Relaxed structures: Pnma Sb2Se3(100) on I4/mmm La2O2Te(101)

3 cells of Sb2Se3(100) on 5 of La2O2Te(101), with [010] along [1-5-1]; the film is strained by +4.4% and −3.1% in the plane and +0.2% along its normal. The learned potential PET-MAD placed the film on the substrate, for up to three pairs of terminations. DFT then relaxed up to 6 Å on each side of the interface, with the rest of the substrate held and the rest of the film rigid, and the same atoms of each slab alone.

The interface (50 La, 50 O, 48 Sb, 72 Se and 25 Te atoms), relaxed in r2SCAN+rVV10:
245
Lattice="-10.2825 -6.8511 0 10.2825 -6.8511 0 0 0 57.6" pbc="T T F"
La 0 -13.298 7.122
La -6.17 -6.447 7.122
La -2.057 -6.447 7.122
La 2.056 -6.447 7.122
La 6.169 -6.447 7.122
O -2.057 -12.298 7.258
O 2.056 -12.298 7.258
O -4.113 -5.447 7.258
O 0 -5.447 7.258
O 4.113 -5.447 7.258
Te -4.112 -8.894 8.181
Te 0.001 -8.894 8.181
Te 4.114 -8.894 8.181
Te -2.056 -2.043 8.181
Te 2.057 -2.043 8.181
O 0 -12.569 9.222
O -6.169 -5.718 9.222
O -2.056 -5.718 9.222
O 2.057 -5.718 9.222
O 6.17 -5.718 9.222
La -2.056 -11.399 9.473
La 2.057 -11.399 9.473
La -4.113 -4.548 9.473
La 0 -4.548 9.473
La 4.113 -4.548 9.473
La -6.17 -7.463 10.856
La -2.057 -7.463 10.856
La 2.056 -7.463 10.856
La 6.169 -7.463 10.856
La 0 -0.612 10.856
O -8.226 -6.273 11.157
O -4.113 -6.273 11.157
O 0 -6.273 11.157
O 4.113 -6.273 11.157
O 8.226 -6.273 11.157
Te -4.113 -9.998 12.13
Te 0 -9.998 12.13
Te 4.113 -9.998 12.13
Te -2.057 -3.147 12.13
Te 2.057 -3.147 12.13
O -6.17 -6.881 13.111
O -2.056 -6.881 13.111
O 2.056 -6.881 13.111
O 6.17 -6.881 13.111
O 0 -0.03 13.111
La -8.226 -5.741 13.47
La -4.113 -5.741 13.47
La 0 -5.741 13.47
La 4.113 -5.741 13.47
La 8.226 -5.741 13.47
La -6.169 -8.639 14.714
La -2.056 -8.639 14.714
La 2.056 -8.639 14.714
La 6.169 -8.639 14.714
La 0 -1.788 14.714
O -8.226 -7.499 15.072
O -4.113 -7.499 15.072
O 0 -7.499 15.072
O 4.113 -7.499 15.072
O 8.226 -7.499 15.072
Te 0 -11.233 16.053
Te -6.169 -4.382 16.053
Te -2.057 -4.382 16.053
Te 2.056 -4.382 16.053
Te 6.169 -4.382 16.053
O -6.17 -8.116 17.034
O -2.056 -8.116 17.034
O 2.056 -8.116 17.034
O 6.17 -8.116 17.034
O 0 -1.265 17.034
La -8.226 -6.976 17.393
La -4.113 -6.976 17.393
La 0 -6.976 17.393
La 4.113 -6.976 17.393
La 8.226 -6.976 17.393
La -2.057 -9.874 18.637
La 2.057 -9.874 18.637
La -4.113 -3.023 18.637
La 0 -3.023 18.637
La 4.113 -3.023 18.637
O -4.113 -8.733 18.996
O 0 -8.733 18.996
O 4.113 -8.733 18.996
O -2.057 -1.882 18.996
O 2.057 -1.882 18.996
Te 0 -12.467 19.977
Te -6.17 -5.617 19.977
Te -2.057 -5.617 19.977
Te 2.057 -5.617 19.977
Te 6.169 -5.617 19.977
O 6.186 -9.354 20.948
O -2.079 -9.332 20.943
O 2.059 -9.32 20.942
O -6.182 -9.354 20.965
O 0.016 -2.512 20.968
La -8.231 -8.182 21.288
La -4.128 -8.157 21.271
La -0.009 -8.172 21.271
La 4.133 -8.188 21.298
La 8.236 -8.178 21.287
La 2.068 -11.125 22.547
La -2.095 -11.078 22.611
La -4.083 -4.221 22.658
La 0 -4.196 22.718
La 4.106 -4.199 22.703
O -0.022 -9.952 22.821
O -4.148 -9.882 22.915
O 4.141 -9.946 22.875
O -2.034 -3.055 22.923
O 2.061 -3.041 22.975
Te 6.171 -6.777 23.822
Te -0.011 -13.61 23.913
Te -6.167 -6.763 23.918
Te -1.999 -6.769 23.957
Te 2.099 -6.76 24.105
O 2.048 -10.355 24.677
O -2.11 -10.197 24.798
O -4.081 -3.382 24.858
O 0.006 -3.311 24.931
La 0.027 -9.339 24.988
La -4.111 -9.153 25.05
O 4.12 -3.318 24.95
La 4.078 -9.407 25.112
La -2.078 -2.336 25.111
La 2.047 -2.333 25.118
Se -1.697 -11.715 27.309
Se 5.117 -7.133 27.352
Se 1.79 -9.226 27.598
Sb 2.433 -6.735 28.036
Sb 5.973 -4.628 28.058
Se -8.575 -5.936 28.198
Se -5.155 -3.801 28.198
Se -1.754 -1.549 28.316
Sb -1.118 -8.956 28.361
Se -3.783 -8.637 29.188
Se -0.438 -6.366 29.236
Se 3.03 -3.914 29.231
Sb -0.657 -12.85 29.439
Sb 6.148 -8.492 29.493
Sb 2.9 -10.85 29.626
Sb -6.92 -8.041 30.237
Sb -3.42 -5.695 30.238
Sb -0.075 -3.362 30.211
Se 2.961 -7.518 30.518
Se 6.398 -5.418 30.462
Se -0.434 -10.028 30.566
Se -5.841 -5.662 31.379
Se -2.468 -3.447 31.409
Se 0.992 -1.178 31.403
Sb 3.543 -5.04 31.544
Sb 0.202 -7.244 31.633
Sb -3.327 -9.571 31.652
Se -5.893 -9.118 32.404
Se -2.532 -6.956 32.39
Se 0.865 -4.669 32.372
Se -0.662 -12.486 33.34
Se 2.766 -10.203 33.34
Se 6.193 -7.919 33.34
Sb -8.225 -5.948 34.107
Sb -4.797 -3.664 34.107
Sb -1.37 -1.381 34.107
Se -0.653 -9.025 34.33
Se 2.775 -6.741 34.33
Se 6.202 -4.457 34.33
Se -5.418 -6.348 35.214
Se -1.99 -4.064 35.214
Se 1.437 -1.781 35.214
Sb -1.648 -11.267 35.506
Sb 1.779 -8.983 35.506
Sb 5.207 -6.699 35.506
Sb -5.704 -9.299 36.191
Sb -2.276 -7.015 36.191
Sb 1.152 -4.731 36.191
Se 1.476 -11.924 36.485
Se 4.904 -9.64 36.485
Se 8.331 -7.357 36.485
Se -3.284 -9.251 37.376
Se 0.144 -6.967 37.376
Se 3.571 -4.684 37.376
Sb -5.991 -5.477 37.598
Sb -2.563 -3.193 37.598
Sb 0.864 -0.909 37.598
Se -6.701 -8.073 38.355
Se -3.273 -5.79 38.355
Se 0.154 -3.506 38.355
Se -1.558 -11.502 39.349
Se 1.869 -9.218 39.349
Se 5.296 -6.934 39.349
Sb -0.849 -8.905 40.117
Sb 2.579 -6.621 40.117
Sb 6.006 -4.338 40.117
Se -8.424 -5.825 40.338
Se -4.997 -3.542 40.338
Se -1.569 -1.258 40.338
Se -3.665 -8.499 41.221
Se -0.238 -6.215 41.221
Se 3.19 -3.932 41.221
Sb -0.572 -12.72 41.516
Sb 2.856 -10.436 41.516
Sb 6.283 -8.152 41.516
Sb -6.801 -7.833 42.199
Sb -3.374 -5.549 42.199
Sb 0.054 -3.265 42.199
Se -0.271 -9.775 42.499
Se 3.156 -7.491 42.499
Se 6.584 -5.208 42.499
Se -5.797 -5.597 43.382
Se -2.369 -3.313 43.382
Se 1.058 -1.03 43.382
Sb -3.086 -9.367 43.602
Sb 0.342 -7.083 43.602
Sb 3.77 -4.799 43.602
Se -5.809 -9.059 44.364
Se -2.381 -6.775 44.364
Se 1.046 -4.492 44.364
Se -0.662 -12.486 45.355
Se 2.766 -10.203 45.355
Se 6.193 -7.919 45.355
Sb -8.235 -5.968 46.158
Sb -4.807 -3.684 46.158
Sb -1.38 -1.401 46.158
Se -0.65 -8.972 46.405
Se 2.778 -6.688 46.405
Se 6.205 -4.405 46.405
Se -5.44 -6.375 47.24
Se -2.012 -4.091 47.24
Se 1.415 -1.807 47.24
Sb -1.61 -11.293 47.523
Sb 1.817 -9.009 47.523
Sb 5.245 -6.725 47.523
Sb -5.629 -9.463 48.409
Sb -2.201 -7.18 48.409
Sb 1.226 -4.896 48.409
Se 1.434 -11.87 48.487
Se 4.862 -9.587 48.487
Se 8.289 -7.303 48.487
Se -3.254 -9.331 49.64
Se 0.174 -7.048 49.64
Sb -5.988 -5.556 49.611
Se 3.601 -4.764 49.64
Sb -2.56 -3.272 49.611
Sb 0.867 -0.988 49.611
Se -6.749 -8.047 50.474
Se -3.322 -5.764 50.474
Se 0.106 -3.48 50.474

The strained slab of Pnma Sb2Se3(100) alone (48 Sb and 72 Se atoms), relaxed in r2SCAN+rVV10:
120
Lattice="-10.2825 -6.8511 0 10.2825 -6.8511 0 0 0 38.4" pbc="T T F"
Se -1.499 -11.388 7.616
Se 1.929 -9.103 7.618
Se 5.358 -6.819 7.619
Se -8.315 -5.806 8.449
Se -4.887 -3.524 8.449
Se -1.459 -1.241 8.449
Sb -0.73 -8.89 8.47
Sb 2.698 -6.606 8.471
Sb 6.125 -4.324 8.469
Se -3.584 -8.361 9.584
Se -0.157 -6.081 9.584
Se 3.271 -3.797 9.584
Sb -0.391 -12.802 9.696
Sb 3.036 -10.518 9.696
Sb 6.466 -8.238 9.698
Sb -6.636 -7.774 10.547
Sb -3.208 -5.492 10.546
Sb 0.219 -3.206 10.546
Se -0.193 -9.707 10.843
Se 3.235 -7.422 10.844
Se 6.661 -5.138 10.843
Se -5.663 -5.451 11.656
Se -2.235 -3.167 11.656
Se 1.192 -0.883 11.656
Sb -3 -9.307 11.922
Sb 0.429 -7.023 11.924
Sb 3.855 -4.739 11.924
Se -5.703 -8.957 12.722
Se -2.275 -6.673 12.722
Se 1.151 -4.39 12.722
Se -0.556 -12.389 13.676
Se 2.871 -10.106 13.676
Se 6.298 -7.822 13.676
Sb -8.119 -5.851 14.442
Sb -4.692 -3.567 14.442
Sb -1.264 -1.284 14.442
Se -0.548 -8.928 14.666
Se 2.88 -6.644 14.666
Se 6.307 -4.36 14.666
Se -5.312 -6.251 15.55
Se -1.885 -3.967 15.55
Se 1.543 -1.684 15.55
Sb -1.543 -11.17 15.841
Sb 1.885 -8.886 15.841
Sb 5.312 -6.602 15.841
Sb -5.598 -9.202 16.526
Sb -2.171 -6.918 16.526
Sb 1.257 -4.635 16.526
Se 1.581 -11.827 16.821
Se 5.009 -9.543 16.821
Se 8.436 -7.26 16.821
Se -3.179 -9.154 17.711
Se 0.249 -6.87 17.711
Se 3.676 -4.587 17.711
Sb -5.886 -5.38 17.934
Sb -2.458 -3.096 17.934
Sb 0.969 -0.812 17.934
Se -6.596 -7.976 18.691
Se -3.168 -5.693 18.691
Se 0.259 -3.409 18.691
Se -1.453 -11.405 19.684
Se 1.974 -9.121 19.684
Se 5.402 -6.838 19.684
Sb -0.743 -8.808 20.453
Sb 2.684 -6.524 20.453
Sb 6.112 -4.241 20.453
Se -8.319 -5.728 20.673
Se -4.891 -3.445 20.673
Se -1.464 -1.161 20.673
Se -3.56 -8.402 21.557
Se -0.132 -6.119 21.557
Se 3.295 -3.835 21.557
Sb -0.467 -12.623 21.852
Sb 2.961 -10.339 21.852
Sb 6.388 -8.055 21.852
Sb -6.696 -7.736 22.535
Sb -3.268 -5.452 22.535
Sb 0.159 -3.168 22.535
Se -0.166 -9.678 22.834
Se 3.261 -7.394 22.834
Se 6.689 -5.111 22.834
Se -5.692 -5.5 23.717
Se -2.264 -3.216 23.717
Se 1.163 -0.933 23.717
Sb -2.98 -9.27 23.938
Sb 0.447 -6.986 23.938
Sb 3.875 -4.702 23.938
Se -5.704 -8.962 24.699
Se -2.276 -6.678 24.699
Se 1.151 -4.394 24.699
Se -0.556 -12.389 25.69
Se 2.871 -10.106 25.69
Se 6.298 -7.822 25.69
Sb -8.129 -5.871 26.494
Sb -4.702 -3.587 26.494
Sb -1.274 -1.304 26.494
Se -0.545 -8.875 26.741
Se 2.883 -6.591 26.741
Se 6.31 -4.308 26.741
Se -5.334 -6.277 27.575
Se -1.907 -3.994 27.575
Se 1.521 -1.71 27.575
Sb -1.505 -11.196 27.858
Sb 1.922 -8.912 27.858
Sb 5.35 -6.628 27.858
Sb -5.524 -9.366 28.744
Sb -2.096 -7.083 28.744
Sb 1.331 -4.799 28.744
Se 1.539 -11.774 28.822
Se 4.967 -9.49 28.822
Se 8.394 -7.206 28.822
Sb -5.883 -5.459 29.946
Sb -2.455 -3.175 29.946
Sb 0.973 -0.891 29.946
Se -3.148 -9.234 29.975
Se 0.279 -6.951 29.975
Se 3.707 -4.667 29.975
Se -6.644 -7.95 30.81
Se -3.216 -5.667 30.81
Se 0.211 -3.383 30.81
